Relaxed crystal structures

Rb2GeS3 (C2/m), relaxed in r2SCAN:
{"group": "C2/m", "cell": {"a": 13.744, "b": 7.594, "c": 10.023, "beta": 117.23}, "sites": [["Ge", "4i", 0.1162, 0, 0.1346], ["S", "4i", 0.0536, 0, 0.8786], ["S", "8j", 0.2106, 0.2361, 0.2324], ["Rb", "4i", 0.3489, 0, 0.0555], ["Rb", "4i", 0.1641, 0.5, 0.4547]]}

Rb2Se3 (Cmc21), relaxed in r2SCAN:
{"group": "Cmc2_1", "cell": {"a": 7.856, "b": 11.001, "c": 7.982}, "sites": [["Rb", "4a", 0, 0.4176, 0.165], ["Rb", "4a", 0, 0.0996, 0.3873], ["Se", "4a", 0, 0.2081, 0.8399], ["Se", "8b", 0.2395, 0.1609, 0.0122]]}

Rb2Te3 (Cmc21), relaxed in r2SCAN:
{"group": "Cmc2_1", "cell": {"a": 8.576, "b": 11.673, "c": 8.431}, "sites": [["Rb", "4a", 0, 0.4136, 0.165], ["Rb", "4a", 0, 0.0953, 0.3814], ["Te", "4a", 0, 0.2155, 0.8155], ["Te", "8b", 0.2503, 0.161, 0.0162]]}

RbY2AuTe4 (Cmcm), relaxed in r2SCAN:
{"group": "Cmcm", "cell": {"a": 4.452, "b": 15.224, "c": 15.699}, "sites": [["Rb", "4c", 0, 0.1252, 0.25], ["Y", "8f", 0, 0.3689, 0.0696], ["Au", "4c", 0, 0.8436, 0.25], ["Te", "4a", 0, 0, 0], ["Te", "4c", 0, 0.4475, 0.25], ["Te", "8f", 0, 0.2641, 0.6054]]}

RbKSe3 (Cmc21), relaxed in r2SCAN:
{"group": "Cmc2_1", "cell": {"a": 7.684, "b": 10.989, "c": 7.809}, "sites": [["K", "4a", 0, 0.4076, 0.165], ["Rb", "4a", 0, 0.0994, 0.3908], ["Se", "4a", 0, 0.207, 0.8431], ["Se", "8b", 0.2473, 0.1561, 0.0151]]}
